Relaxed structures from a DFT study of these cases:
- a layer of atomic O on the Al/Sc-terminated Al3Sc(111) surface; 4.6 O atoms/nm²
- subsurface interstitial O under the Al/Sc-terminated Al3Sc(111) surface
- inward diffusion of O at the Al/Sc-terminated Al3Sc(111) surface
- outward diffusion of O at the Al/Sc-terminated Al3Sc(111) surface
- the transition state for diffusion of O into the Al/Sc-terminated Al3Sc(111) surface

They can include metastable forms, forms that only their symmetry keeps from distorting, and reference structures, such as a clean host or a free molecule. Many lattices were held, and may come from another functional. Learned potentials proposed many of the starting structures, and made any amorphous part.

A slab (54 Al, 4 O and 18 Sc atoms), relaxed in rev-vdW-DF2 with the first 24 atoms held:
76
Lattice="10.0212 0 0 -5.0106 8.6786 0 0 0 25.3" pbc="T T F"
Sc 3.34 0 5.5
Al 8.351 0 5.5
Al 0.835 1.446 5.5
Al 5.846 1.446 5.5
Sc -1.67 2.893 5.5
Al 3.34 2.893 5.5
Al 0.835 4.339 5.5
Al 5.846 4.339 5.5
Al -1.67 5.786 5.5
Sc 3.34 5.786 5.5
Al -4.176 7.232 5.5
Al 0.835 7.232 5.5
Al 1.67 0 7.862
Sc 6.681 0 7.862
Al -0.835 1.446 7.862
Al 4.176 1.446 7.862
Sc 1.67 2.893 7.862
Al 6.681 2.893 7.862
Al -0.835 4.339 7.862
Al 4.175 4.339 7.862
Sc -3.34 5.786 7.862
Al 1.67 5.786 7.862
Al -0.835 7.232 7.862
Al 4.175 7.232 7.862
Sc 0.004 0.008 10.246
Al 5.017 0.001 10.237
Al 2.507 1.456 10.234
Al 7.522 1.45 10.23
Al 0.011 2.899 10.239
Sc 5.015 2.894 10.241
Al -2.505 4.349 10.232
Al 2.508 4.344 10.235
Al 5.011 5.788 10.242
Al -2.505 7.238 10.235
Al 2.504 7.242 10.244
Sc -0.001 5.792 10.25
Sc 3.337 0 12.615
Al 8.35 0.009 12.602
Al 5.85 1.447 12.591
Al 0.837 1.455 12.611
Sc -1.658 2.908 12.608
Al 3.34 2.899 12.592
Al 5.842 4.34 12.595
Al 0.836 4.35 12.615
Al -1.673 5.791 12.613
Sc 3.327 5.8 12.642
Al 0.825 7.228 12.628
Al 5.838 7.241 12.607
Sc 6.689 0.056 14.939
Al 4.176 4.343 14.921
Sc 6.637 5.772 14.946
Al 4.189 1.428 14.964
Al -0.828 1.483 14.987
Sc 1.72 2.889 14.967
Al 6.722 2.904 14.969
Al -0.832 7.25 15.035
Al 4.156 7.254 15.006
Al -3.314 8.648 15.038
Al -0.809 4.336 15.059
Al 1.697 5.823 15.131
Al 2.545 1.38 17.328
Sc 4.993 2.952 17.292
Al 7.52 4.319 17.272
Sc 10.009 0.005 17.372
Al 2.487 7.379 17.438
Al 7.538 1.564 17.472
Al -0.053 2.841 17.547
Al 2.456 4.27 17.494
Sc -0.004 5.822 17.524
Al -2.513 7.227 17.492
Al 4.938 0.118 17.596
Al 4.878 5.876 17.556
O 4.047 4.471 18.342
O 0.884 4.191 18.392
O 5.908 7.117 18.373
O 0.89 7.444 18.363

A slab (54 Al, 4 O and 18 Sc atoms), relaxed in rev-vdW-DF2 with the first 24 atoms held:
76
Lattice="10.0212 0 0 -5.0106 8.6786 0 0 0 25.3" pbc="T T F"
Sc 3.34 0 5.5
Al 8.351 0 5.5
Al 0.835 1.446 5.5
Al 5.846 1.446 5.5
Sc -1.67 2.893 5.5
Al 3.34 2.893 5.5
Al 0.835 4.339 5.5
Al 5.846 4.339 5.5
Al -1.67 5.786 5.5
Sc 3.34 5.786 5.5
Al -4.176 7.232 5.5
Al 0.835 7.232 5.5
Al 1.67 0 7.862
Sc 6.681 0 7.862
Al -0.835 1.446 7.862
Al 4.176 1.446 7.862
Sc 1.67 2.893 7.862
Al 6.681 2.893 7.862
Al -0.835 4.339 7.862
Al 4.175 4.339 7.862
Sc -3.34 5.786 7.862
Al 1.67 5.786 7.862
Al -0.835 7.232 7.862
Al 4.175 7.232 7.862
Sc 0.001 0.007 10.249
Al 5.017 0.002 10.242
Al 2.504 1.454 10.241
Al 7.519 1.452 10.229
Al 0.006 2.897 10.239
Sc 5.012 2.899 10.244
Al -2.505 4.347 10.236
Al 2.51 4.346 10.23
Sc 0.004 5.792 10.24
Al 5.02 5.792 10.247
Al -2.503 7.238 10.229
Al 2.505 7.242 10.245
Sc 3.327 0 12.628
Al 8.343 0.005 12.604
Al 0.825 1.442 12.616
Al 5.846 1.449 12.593
Sc -1.668 2.897 12.618
Al 3.337 2.897 12.6
Al 0.841 4.342 12.593
Al 5.843 4.334 12.603
Al -1.675 5.793 12.579
Sc 3.342 5.786 12.633
Al -4.178 7.236 12.604
Al 0.826 7.222 12.612
Sc 6.661 0.007 14.93
Sc 1.68 2.912 14.937
Al -0.815 4.353 14.948
Sc -3.319 5.771 14.914
Al -0.833 1.469 15.033
Al 4.171 1.454 14.952
Al 6.708 2.902 15.022
Al 4.186 4.383 15.036
Al 1.701 5.808 15.03
Al 4.197 7.228 15.007
Al -0.846 7.251 15
Al 1.692 0.003 15.091
Al 7.498 1.441 17.286
Sc 5.021 2.895 17.349
Sc -0.031 5.807 17.346
Al 2.507 4.353 17.366
Al -2.516 7.187 17.397
Sc -0.009 0.027 17.459
Al 2.559 1.514 17.546
Al 2.49 7.229 17.493
Al 4.87 0.015 17.586
Al -0.067 2.958 17.577
Al -2.456 4.282 17.556
Al 4.879 5.773 17.762
O -4.089 7.135 18.346
O 0.87 7.353 18.341
O 0.909 1.605 18.355
O 5.92 4.397 18.367

A slab (54 Al, 4 O and 18 Sc atoms), relaxed in rev-vdW-DF2 with the first 24 atoms held:
76
Lattice="10.0212 0 0 -5.0106 8.6786 0 0 0 25.3" pbc="T T F"
Sc 3.34 0 5.5
Al 8.351 0 5.5
Al 0.835 1.446 5.5
Al 5.846 1.446 5.5
Sc -1.67 2.893 5.5
Al 3.34 2.893 5.5
Al 0.835 4.339 5.5
Al 5.846 4.339 5.5
Al -1.67 5.786 5.5
Sc 3.34 5.786 5.5
Al -4.176 7.232 5.5
Al 0.835 7.232 5.5
Al 1.67 0 7.862
Sc 6.681 0 7.862
Al -0.835 1.446 7.862
Al 4.176 1.446 7.862
Sc 1.67 2.893 7.862
Al 6.681 2.893 7.862
Al -0.835 4.339 7.862
Al 4.175 4.339 7.862
Sc -3.34 5.786 7.862
Al 1.67 5.786 7.862
Al -0.835 7.232 7.862
Al 4.175 7.232 7.862
Sc 0.002 0.006 10.244
Al 5.018 0.006 10.239
Al 7.517 1.446 10.238
Al 2.5 1.459 10.246
Al 0.004 2.894 10.242
Al -2.504 4.343 10.239
Al 2.509 4.342 10.23
Sc 0.003 5.791 10.239
Al 5.023 5.788 10.24
Al -2.501 7.239 10.229
Al 2.506 7.239 10.236
Sc 5.014 2.896 10.252
Sc 3.336 0.022 12.616
Al 0.825 1.442 12.626
Al 5.84 1.451 12.626
Al 3.336 2.905 12.613
Sc 8.341 2.881 12.627
Al 0.836 4.338 12.589
Al 5.849 4.326 12.624
Al -1.67 5.789 12.591
Sc 3.359 5.785 12.606
Al -4.167 7.238 12.594
Al 0.833 7.235 12.593
Al 3.338 8.677 12.605
Al -0.864 4.335 14.939
Sc -3.294 5.813 14.938
Al 1.697 5.782 14.916
Al -0.856 7.262 14.939
Al 1.71 0.045 15.036
Al 9.156 1.433 15.03
Al 4.163 1.481 15.049
Sc 1.62 2.947 14.976
Al 4.211 7.22 14.975
Sc 1.655 8.616 14.975
Al 6.718 2.878 15.109
Al 4.215 4.387 15.066
Sc 0.079 5.784 17.241
Al 2.565 4.309 17.389
Al -2.402 7.263 17.417
Sc -4.97 8.671 17.374
Al 4.918 0.003 17.482
Al 7.528 1.315 17.502
Al 2.491 1.477 17.48
Al -0.157 2.843 17.501
Sc 5.056 2.913 17.507
Al -2.361 4.402 17.538
Al 5.1 5.836 17.528
Al 2.634 7.212 17.475
O 1.852 5.759 18.262
O 5.904 1.283 18.373
O 0.879 1.579 18.353
O 6.034 4.474 18.363

A slab (54 Al, 4 O and 18 Sc atoms), relaxed in rev-vdW-DF2 with the first 24 atoms held:
76
Lattice="10.0212 0 0 -5.0106 8.6786 0 0 0 25.3" pbc="T T F"
Sc 3.34 0 5.5
Al 8.351 0 5.5
Al 0.835 1.446 5.5
Al 5.846 1.446 5.5
Sc -1.67 2.893 5.5
Al 3.34 2.893 5.5
Al 0.835 4.339 5.5
Al 5.846 4.339 5.5
Al -1.67 5.786 5.5
Sc 3.34 5.786 5.5
Al -4.176 7.232 5.5
Al 0.835 7.232 5.5
Al 1.67 0 7.862
Sc 6.681 0 7.862
Al -0.835 1.446 7.862
Al 4.176 1.446 7.862
Sc 1.67 2.893 7.862
Al 6.681 2.893 7.862
Al -0.835 4.339 7.862
Al 4.175 4.339 7.862
Sc -3.34 5.786 7.862
Al 1.67 5.786 7.862
Al -0.835 7.232 7.862
Al 4.175 7.232 7.862
Sc 0.001 0.005 10.248
Al 5.013 0.001 10.231
Al 7.52 1.449 10.232
Al 2.503 1.456 10.235
Al 0.007 2.895 10.237
Sc 5.014 2.896 10.245
Al -2.505 4.345 10.232
Al 2.509 4.343 10.234
Sc -0.002 5.787 10.248
Al 5.014 5.787 10.242
Al -2.506 7.235 10.236
Al 2.503 7.238 10.239
Sc 3.329 0.005 12.608
Al 8.35 0.008 12.612
Al 5.844 1.444 12.597
Al 0.828 1.454 12.615
Sc -1.667 2.9 12.604
Al 3.339 2.896 12.592
Al 0.837 4.349 12.611
Al 5.851 4.344 12.608
Al -1.674 5.788 12.611
Sc 3.34 5.803 12.629
Al -4.178 7.235 12.61
Al 0.827 7.232 12.608
Sc 6.657 0.02 14.947
Al 4.186 4.347 14.911
Al -0.837 7.234 14.937
Al 1.687 0.006 15.043
Al 4.165 1.432 14.978
Al -0.847 1.474 14.989
Sc 1.699 2.918 14.955
Al 6.706 2.883 14.986
Al -0.814 4.321 15.033
Sc -3.341 5.787 14.992
Al 1.699 5.797 15.047
Al 4.163 7.237 15.052
Al 7.528 4.277 17.242
Al 2.494 1.483 17.29
Sc 4.961 2.963 17.32
Al 2.497 7.331 17.304
Sc -0.011 0.05 17.411
Al 5.012 0.172 17.542
Al 2.449 4.376 17.529
Sc -0.012 5.84 17.466
Al 4.958 5.886 17.533
Al -2.553 7.332 17.532
Al 7.494 1.514 17.595
Al -0.066 2.88 17.578
O 4.071 4.535 18.333
O -0.927 7.458 18.319
O 0.871 4.238 18.404
O -4.114 7.138 18.422

A slab (54 Al, 4 O and 18 Sc atoms), relaxed in rev-vdW-DF2 with the first 24 atoms held:
76
Lattice="10.0212 0 0 -5.0106 8.6786 0 0 0 25.3" pbc="T T F"
Sc 3.34 0 5.5
Al 8.351 0 5.5
Al 0.835 1.446 5.5
Al 5.846 1.446 5.5
Sc -1.67 2.893 5.5
Al 3.34 2.893 5.5
Al 0.835 4.339 5.5
Al 5.846 4.339 5.5
Al -1.67 5.786 5.5
Sc 3.34 5.786 5.5
Al -4.176 7.232 5.5
Al 0.835 7.232 5.5
Al 1.67 0 7.862
Sc 6.681 0 7.862
Al -0.835 1.446 7.862
Al 4.176 1.446 7.862
Sc 1.67 2.893 7.862
Al 6.681 2.893 7.862
Al -0.835 4.339 7.862
Al 4.175 4.339 7.862
Sc -3.34 5.786 7.862
Al 1.67 5.786 7.862
Al -0.835 7.232 7.862
Al 4.175 7.232 7.862
Sc 0.004 0.005 10.248
Al 5.016 0.001 10.236
Al 7.521 1.45 10.234
Al 2.506 1.454 10.232
Al 0.005 2.895 10.24
Sc 5.013 2.894 10.245
Al -2.505 4.343 10.231
Al 2.509 4.344 10.237
Sc 0 5.792 10.247
Al 5.013 5.788 10.239
Al -2.504 7.235 10.236
Al 2.506 7.239 10.235
Sc 3.335 0.01 12.611
Al 8.352 0.008 12.601
Al 0.836 1.454 12.615
Al 5.843 1.453 12.606
Sc -1.671 2.908 12.615
Al 3.34 2.897 12.596
Al 0.835 4.349 12.609
Al 5.845 4.342 12.603
Al -1.675 5.79 12.607
Sc 3.339 5.804 12.627
Al -4.177 7.238 12.606
Al 0.831 7.237 12.608
Sc 6.684 0.015 14.933
Al 4.189 4.33 14.913
Al 1.7 0.005 15.031
Al 4.19 1.434 15.026
Al -0.832 1.466 14.957
Sc 1.686 2.916 14.963
Al 6.711 2.885 15.031
Al -0.829 4.338 15.028
Al 1.7 5.798 15.041
Sc 6.67 5.795 14.953
Al -0.839 7.246 14.955
Al 4.175 7.232 15.039
Al 2.514 1.449 17.257
Al -2.469 4.373 17.257
Al 2.494 7.301 17.307
Sc 0.006 0.025 17.385
Sc 5.013 2.924 17.443
Sc 0.015 5.816 17.386
Al 2.468 4.409 17.534
Al 5.02 5.877 17.525
Al 4.968 0.005 17.567
Al 7.578 1.495 17.584
Al -0.085 2.885 17.589
Al -2.414 7.302 17.599
O 4.089 4.55 18.333
O 5.92 1.362 18.374
O 0.877 4.228 18.385
O -4.064 7.168 18.39

A slab (54 Al, 4 O and 18 Sc atoms), relaxed in rev-vdW-DF2 with the first 24 atoms held:
76
Lattice="10.0212 0 0 -5.0106 8.6786 0 0 0 25.3" pbc="T T F"
Sc 3.34 0 5.5
Al 8.351 0 5.5
Al 0.835 1.446 5.5
Al 5.846 1.446 5.5
Sc -1.67 2.893 5.5
Al 3.34 2.893 5.5
Al 0.835 4.339 5.5
Al 5.846 4.339 5.5
Al -1.67 5.786 5.5
Sc 3.34 5.786 5.5
Al -4.176 7.232 5.5
Al 0.835 7.232 5.5
Al 1.67 0 7.862
Sc 6.681 0 7.862
Al -0.835 1.446 7.862
Al 4.176 1.446 7.862
Sc 1.67 2.893 7.862
Al 6.681 2.893 7.862
Al -0.835 4.339 7.862
Al 4.175 4.339 7.862
Sc -3.34 5.786 7.862
Al 1.67 5.786 7.862
Al -0.835 7.232 7.862
Al 4.175 7.232 7.862
Al 5.013 0.004 10.237
Al 2.504 1.456 10.235
Al 7.523 1.452 10.233
Al 0.011 2.898 10.244
Sc 5.015 2.898 10.237
Al -2.503 4.346 10.23
Al 2.511 4.344 10.233
Sc 0.001 5.794 10.244
Al 5.015 5.79 10.24
Al -2.508 7.239 10.234
Al 2.505 7.245 10.24
Sc 0.001 0.006 10.256
Sc 3.317 0.004 12.618
Al 8.346 0.013 12.621
Al 0.829 1.453 12.625
Al 5.842 1.452 12.6
Sc -1.652 2.91 12.62
Al 3.337 2.895 12.572
Al 5.851 4.339 12.586
Al 0.839 4.358 12.602
Al -1.677 5.791 12.602
Sc 3.337 5.804 12.629
Al 0.82 7.238 12.616
Al 5.832 7.238 12.617
Sc 6.643 0.035 14.947
Al 4.172 1.431 14.949
Sc 1.729 2.93 14.945
Al 4.186 4.332 14.892
Al 6.724 2.88 14.975
Al -0.797 4.325 15.037
Sc 6.659 5.75 14.953
Al -0.861 7.243 14.975
Al -0.817 1.489 15.063
Al 1.705 5.818 15.054
Al 4.149 7.247 15.068
Al -3.334 8.672 15.108
Sc 4.954 2.941 17.267
Al 7.548 4.28 17.302
Al 2.506 1.468 17.374
Sc 0.006 5.807 17.375
Al 2.414 7.363 17.381
Al 4.895 0.048 17.527
Sc 9.999 0.009 17.522
Al 7.465 1.512 17.51
Al 2.454 4.39 17.496
Al 5.006 5.834 17.491
Al -2.447 7.149 17.544
Al -0.069 2.9 17.727
O 4.072 4.521 18.294
O 0.966 1.543 18.384
O 0.893 4.296 18.408
O -4.08 7.093 18.393

A slab (54 Al, 4 O and 18 Sc atoms), relaxed in rev-vdW-DF2 with the first 24 atoms held:
76
Lattice="10.0212 0 0 -5.0106 8.6786 0 0 0 25.3" pbc="T T F"
Sc 3.34 0 5.5
Al 8.351 0 5.5
Al 0.835 1.446 5.5
Al 5.846 1.446 5.5
Sc -1.67 2.893 5.5
Al 3.34 2.893 5.5
Al 0.835 4.339 5.5
Al 5.846 4.339 5.5
Al -1.67 5.786 5.5
Sc 3.34 5.786 5.5
Al -4.176 7.232 5.5
Al 0.835 7.232 5.5
Al 1.67 0 7.862
Sc 6.681 0 7.862
Al -0.835 1.446 7.862
Al 4.176 1.446 7.862
Sc 1.67 2.893 7.862
Al 6.681 2.893 7.862
Al -0.835 4.339 7.862
Al 4.175 4.339 7.862
Sc -3.34 5.786 7.862
Al 1.67 5.786 7.862
Al -0.835 7.232 7.862
Al 4.175 7.232 7.862
Sc 0.008 0.01 10.242
Al 5.019 0.002 10.231
Al 2.507 1.462 10.24
Al 7.523 1.451 10.228
Al 0.011 2.9 10.235
Sc 5.012 2.898 10.245
Al -2.51 4.349 10.237
Al 2.508 4.347 10.238
Sc -0.004 5.792 10.24
Al 5.014 5.792 10.244
Al -2.508 7.237 10.233
Al 2.505 7.245 10.246
Sc 3.34 0.001 12.598
Al 8.363 0.012 12.611
Al 5.86 1.436 12.59
Al 0.848 1.46 12.621
Sc -1.653 2.905 12.592
Al 3.353 2.901 12.62
Al 0.85 4.348 12.607
Al 5.84 4.336 12.625
Al -1.681 5.785 12.613
Sc 3.343 5.8 12.634
Al -4.173 7.229 12.606
Al 0.83 7.228 12.613
Al 4.189 1.414 14.947
Al 6.735 2.881 14.946
Sc 6.685 0.018 14.96
Al -0.818 1.502 14.996
Sc 1.742 2.928 15.01
Al -0.811 4.318 15.008
Al 4.154 4.398 15.039
Al 1.657 5.811 14.978
Sc 6.637 5.765 15.004
Al -0.868 7.253 14.994
Al 4.182 7.274 14.983
Al -3.303 8.656 15.012
Al 2.577 1.364 17.297
Sc 5.079 2.806 17.287
Al -2.43 4.253 17.275
Sc -0.011 5.745 17.342
Sc 0.076 0.012 17.351
Al 2.341 7.555 17.395
Al 7.661 1.54 17.618
Al 0.047 2.852 17.569
Al -2.465 7.179 17.557
Al -0.122 8.615 17.599
Al 2.677 4.314 17.85
Al 4.958 5.654 17.823
O 3.16 6.104 18.012
O 0.969 4.251 18.379
O 5.88 7.085 18.372
O 4.35 4.097 18.614

A slab (54 Al, 4 O and 18 Sc atoms), relaxed in rev-vdW-DF2 with the first 24 atoms held:
76
Lattice="10.0212 0 0 -5.0106 8.6786 0 0 0 25.3" pbc="T T F"
Sc 3.34 0 5.5
Al 8.351 0 5.5
Al 0.835 1.446 5.5
Al 5.846 1.446 5.5
Sc -1.67 2.893 5.5
Al 3.34 2.893 5.5
Al 0.835 4.339 5.5
Al 5.846 4.339 5.5
Al -1.67 5.786 5.5
Sc 3.34 5.786 5.5
Al -4.176 7.232 5.5
Al 0.835 7.232 5.5
Al 1.67 0 7.862
Sc 6.681 0 7.862
Al -0.835 1.446 7.862
Al 4.176 1.446 7.862
Sc 1.67 2.893 7.862
Al 6.681 2.893 7.862
Al -0.835 4.339 7.862
Al 4.175 4.339 7.862
Sc -3.34 5.786 7.862
Al 1.67 5.786 7.862
Al -0.835 7.232 7.862
Al 4.175 7.232 7.862
Sc 0.004 0.002 10.249
Al 5.01 0.002 10.234
Al 2.506 1.447 10.228
Al 7.519 1.449 10.238
Al 0.003 2.896 10.236
Sc 5.009 2.897 10.246
Al -2.499 4.342 10.235
Al 2.505 4.341 10.235
Al 5.013 5.789 10.227
Al -2.505 7.231 10.238
Al 2.504 7.242 10.231
Sc 0.006 5.789 10.251
Sc 3.326 0.009 12.615
Al 8.347 0.014 12.606
Al 0.83 1.448 12.604
Al 5.837 1.452 12.612
Sc -1.658 2.901 12.62
Al 3.34 2.91 12.617
Al 0.85 4.366 12.638
Al 5.866 4.35 12.575
Al -1.661 5.785 12.621
Sc 3.353 5.827 12.6
Al -4.178 7.237 12.618
Al 0.828 7.246 12.609
Al 4.2 4.316 14.898
Sc 6.661 0.016 14.952
Al 4.185 1.439 15.007
Al 9.166 1.456 14.996
Sc 1.676 2.86 14.957
Al 6.71 2.873 15.011
Al -0.817 4.339 15.045
Sc 6.645 5.747 14.969
Al 1.647 5.823 15.039
Al -0.883 7.259 15.013
Al -3.335 8.633 15.028
Al 4.146 7.22 15.087
O 2.666 4.477 16.015
Al 2.567 1.348 17.285
Al -2.469 4.287 17.299
Sc 0.021 0.042 17.414
Sc 5.007 2.939 17.352
Sc -0.069 5.841 17.411
Al 4.966 0.065 17.537
Al -0.018 2.897 17.532
Al 5.164 5.849 17.519
Al 2.398 7.475 17.461
Al 7.541 1.546 17.625
Al -2.425 7.297 17.626
Al 2.515 4.889 17.813
O 0.946 4.24 18.317
O 4.172 4.556 18.347
O -4.075 7.179 18.439

A slab (54 Al, 4 O and 18 Sc atoms), relaxed in rev-vdW-DF2 with the first 24 atoms held:
76
Lattice="10.0212 0 0 -5.0106 8.6786 0 0 0 25.3" pbc="T T F"
Sc 3.34 0 5.5
Al 8.351 0 5.5
Al 0.835 1.446 5.5
Al 5.846 1.446 5.5
Sc -1.67 2.893 5.5
Al 3.34 2.893 5.5
Al 0.835 4.339 5.5
Al 5.846 4.339 5.5
Al -1.67 5.786 5.5
Sc 3.34 5.786 5.5
Al -4.176 7.232 5.5
Al 0.835 7.232 5.5
Al 1.67 0 7.862
Sc 6.681 0 7.862
Al -0.835 1.446 7.862
Al 4.176 1.446 7.862
Sc 1.67 2.893 7.862
Al 6.681 2.893 7.862
Al -0.835 4.339 7.862
Al 4.175 4.339 7.862
Sc -3.34 5.786 7.862
Al 1.67 5.786 7.862
Al -0.835 7.232 7.862
Al 4.175 7.232 7.862
Sc 0.007 0.003 10.25
Al 5.01 0.003 10.223
Al 7.525 1.45 10.238
Al 2.502 1.456 10.231
Al 0 2.899 10.236
Sc 5.01 2.896 10.249
Al -2.503 4.346 10.236
Al 2.508 4.343 10.239
Sc 0.003 5.792 10.241
Al 5.009 5.788 10.235
Al -2.507 7.229 10.232
Al 2.505 7.242 10.242
Sc 3.325 0 12.59
Al 8.365 0.011 12.611
Al 5.849 1.44 12.59
Al 0.841 1.456 12.615
Sc -1.668 2.907 12.628
Al 3.354 2.897 12.625
Al 0.843 4.343 12.595
Al 5.872 4.356 12.581
Al -1.652 5.791 12.617
Sc 3.344 5.808 12.639
Al 0.829 7.246 12.6
Al 5.839 7.23 12.62
Sc 6.691 0.05 14.928
Al 4.201 4.375 14.917
Al 4.206 1.373 14.97
Al -0.833 1.489 15.004
Sc 1.712 2.908 14.964
Al 6.671 2.904 15.011
Sc 6.666 5.773 14.981
Al 1.593 5.901 14.953
Al -0.865 7.286 14.988
Al -3.34 8.669 15.008
Al -0.813 4.322 15.057
Al 4.152 7.215 15.118
O 3.118 3.89 16.362
Al 2.611 1.278 17.268
Al -2.426 4.323 17.321
Sc 0.067 0.077 17.425
Sc 4.952 3.005 17.362
Sc 0.035 5.835 17.369
Al 2.462 7.438 17.394
Al 5.047 0.09 17.55
Al 7.552 1.569 17.569
Al 0.011 2.917 17.57
Al 5.222 5.881 17.629
Al -2.371 7.256 17.64
Al 2.626 4.857 17.833
O 1.026 4.246 18.313
O 4.273 4.625 18.528
O -4.015 7.241 18.485

A slab (54 Al, 4 O and 18 Sc atoms), relaxed in rev-vdW-DF2 with the first 24 atoms held:
76
Lattice="10.0212 0 0 -5.0106 8.6786 0 0 0 25.3" pbc="T T F"
Sc 3.34 0 5.5
Al 8.351 0 5.5
Al 0.835 1.446 5.5
Al 5.846 1.446 5.5
Sc -1.67 2.893 5.5
Al 3.34 2.893 5.5
Al 0.835 4.339 5.5
Al 5.846 4.339 5.5
Al -1.67 5.786 5.5
Sc 3.34 5.786 5.5
Al -4.176 7.232 5.5
Al 0.835 7.232 5.5
Al 1.67 0 7.862
Sc 6.681 0 7.862
Al -0.835 1.446 7.862
Al 4.176 1.446 7.862
Sc 1.67 2.893 7.862
Al 6.681 2.893 7.862
Al -0.835 4.339 7.862
Al 4.175 4.339 7.862
Sc -3.34 5.786 7.862
Al 1.67 5.786 7.862
Al -0.835 7.232 7.862
Al 4.175 7.232 7.862
Al 5.024 0.002 10.231
Al 2.507 1.447 10.221
Al 7.52 1.452 10.234
Al 0.004 2.9 10.242
Sc 5.015 2.895 10.239
Al -2.502 4.345 10.235
Al 2.507 4.344 10.233
Al 5.018 5.79 10.245
Al -2.504 7.229 10.234
Al 2.504 7.24 10.231
Sc 0.005 0.002 10.254
Sc -0.003 5.791 10.253
Al 8.317 0.026 12.578
Al 0.847 1.457 12.618
Al 5.84 1.461 12.602
Sc -1.661 2.907 12.631
Al 3.334 2.889 12.574
Al 0.827 4.364 12.626
Al 5.861 4.361 12.606
Al -1.695 5.795 12.633
Sc 3.328 5.797 12.611
Al 0.826 7.229 12.626
Al 5.835 7.245 12.646
Sc -1.657 8.677 12.585
Al 4.182 4.227 14.834
Al 4.079 7.271 14.929
Al 1.723 0.049 14.973
Sc 6.657 0.039 14.961
Al -0.808 1.42 15.005
Al 4.168 1.399 14.979
Sc 1.72 2.931 14.964
Al 6.745 2.912 15.019
Sc 6.624 5.824 15.05
Al -0.858 7.236 15.018
Al -0.831 4.34 15.059
Al 1.725 5.819 15.094
O 4.902 6.523 16.392
Al 2.534 1.386 17.286
Sc 5.01 2.889 17.316
Al 7.568 4.212 17.359
Sc 0.025 5.776 17.422
Sc 5.08 8.513 17.374
Al 7.618 1.476 17.535
Al 0.008 2.799 17.517
Al 2.486 4.421 17.512
Al 4.965 0.053 17.567
Al 2.296 7.431 17.567
Al -2.308 7.337 17.845
Al 5.406 5.637 17.897
O 4.096 4.511 18.316
O 0.905 4.161 18.369
O -3.96 7.14 18.621

A slab (54 Al, 4 O and 18 Sc atoms), relaxed in rev-vdW-DF2 with the first 24 atoms held:
76
Lattice="10.0212 0 0 -5.0106 8.6786 0 0 0 25.3" pbc="T T F"
Sc 3.34 0 5.5
Al 8.351 0 5.5
Al 0.835 1.446 5.5
Al 5.846 1.446 5.5
Sc -1.67 2.893 5.5
Al 3.34 2.893 5.5
Al 0.835 4.339 5.5
Al 5.846 4.339 5.5
Al -1.67 5.786 5.5
Sc 3.34 5.786 5.5
Al -4.176 7.232 5.5
Al 0.835 7.232 5.5
Al 1.67 0 7.862
Sc 6.681 0 7.862
Al -0.835 1.446 7.862
Al 4.176 1.446 7.862
Sc 1.67 2.893 7.862
Al 6.681 2.893 7.862
Al -0.835 4.339 7.862
Al 4.175 4.339 7.862
Sc -3.34 5.786 7.862
Al 1.67 5.786 7.862
Al -0.835 7.232 7.862
Al 4.175 7.232 7.862
Al 5.011 0.007 10.236
Al 7.512 1.434 10.227
Al 2.504 1.455 10.247
Al 2.529 4.349 10.226
Sc 0.02 5.819 10.197
Al 2.515 7.237 10.243
Al -2.511 7.254 10.224
Sc -0.003 0.013 10.263
Al 0.016 2.91 10.259
Sc 5.019 2.891 10.255
Al -2.499 4.358 10.254
Al 5.02 5.788 10.26
Al 5.823 1.413 12.621
Sc 8.319 2.836 12.609
Al 3.356 2.87 12.633
Al 0.914 4.298 12.574
Al 5.844 4.341 12.643
Al -1.77 5.834 12.557
Al 0.826 7.22 12.62
Al 3.323 8.65 12.629
Sc -1.693 8.659 12.642
Al 0.839 1.46 12.661
Sc 3.324 5.782 12.67
Al 5.811 7.238 12.656
O -0.722 4.566 13.417
Al -0.829 1.438 15.019
Al 4.17 1.373 15.028
Al 6.699 2.873 15.031
Al 4.175 4.31 14.959
Al -0.865 7.244 15.049
Sc 1.643 8.676 14.974
Sc 1.756 2.846 15.052
Al 1.699 5.783 15.126
Sc 6.589 5.775 15.053
Al 4.122 7.205 15.117
Al -3.342 8.644 15.088
Al -0.855 4.218 15.228
Al 2.537 1.39 17.35
Sc 4.947 2.924 17.354
Al 7.5 4.266 17.353
Sc -0.013 5.766 17.439
Al 2.435 7.328 17.447
Sc 5.008 8.664 17.467
Al 4.96 0.015 17.588
Al 7.481 1.487 17.613
Al 2.461 4.36 17.589
Al 5 5.834 17.588
Al -0.087 2.825 17.677
Al -2.443 7.244 17.663
O 0.875 4.19 18.44
O 4.077 4.505 18.391
O -4.094 7.118 18.471
